Relaxed structures from a DFT study of gaseous Pd(CO)3; name: tricarbonylpalladium

They can include metastable forms and fragments. An ion may have rearranged or come apart. Learned potentials proposed many of the starting structures.

The neutral form of Pd(CO)3 (3 C, 3 O and 1 Pd atoms, singlet), relaxed in ωB97X-D3(BJ):
7
pbc="F F F"
Pd -0.004 0 0
C -0.671 0.045 -1.871
O -1.047 0.071 -2.938
C 1.572 1.094 0.515
O 2.471 1.717 0.806
C -0.905 -1.139 1.357
O -1.415 -1.788 2.131

The cation of Pd(CO)3 (3 C, 3 O and 1 Pd atoms, charge +1, doublet), relaxed in ωB97X-D3(BJ):
7
pbc="F F F"
Pd 0.205 -0.033 0.55
C -0.529 0.083 -1.417
O -0.919 0.145 -2.462
C 0.634 1.975 0.779
O 0.852 3.066 0.862
C -0.046 -2.068 0.797
O -0.197 -3.17 0.892

The anion of Pd(CO)3 (3 C, 3 O and 1 Pd atoms, charge -1, doublet), relaxed in ωB97X-D3(BJ):
7
pbc="F F F"
Pd -0.004 0.005 0.001
C -0.658 -0.014 -1.82
O -1.047 -0.027 -2.908
C 1.416 1.218 0.509
O 2.266 1.94 0.811
C -0.762 -1.2 1.312
O -1.212 -1.922 2.094
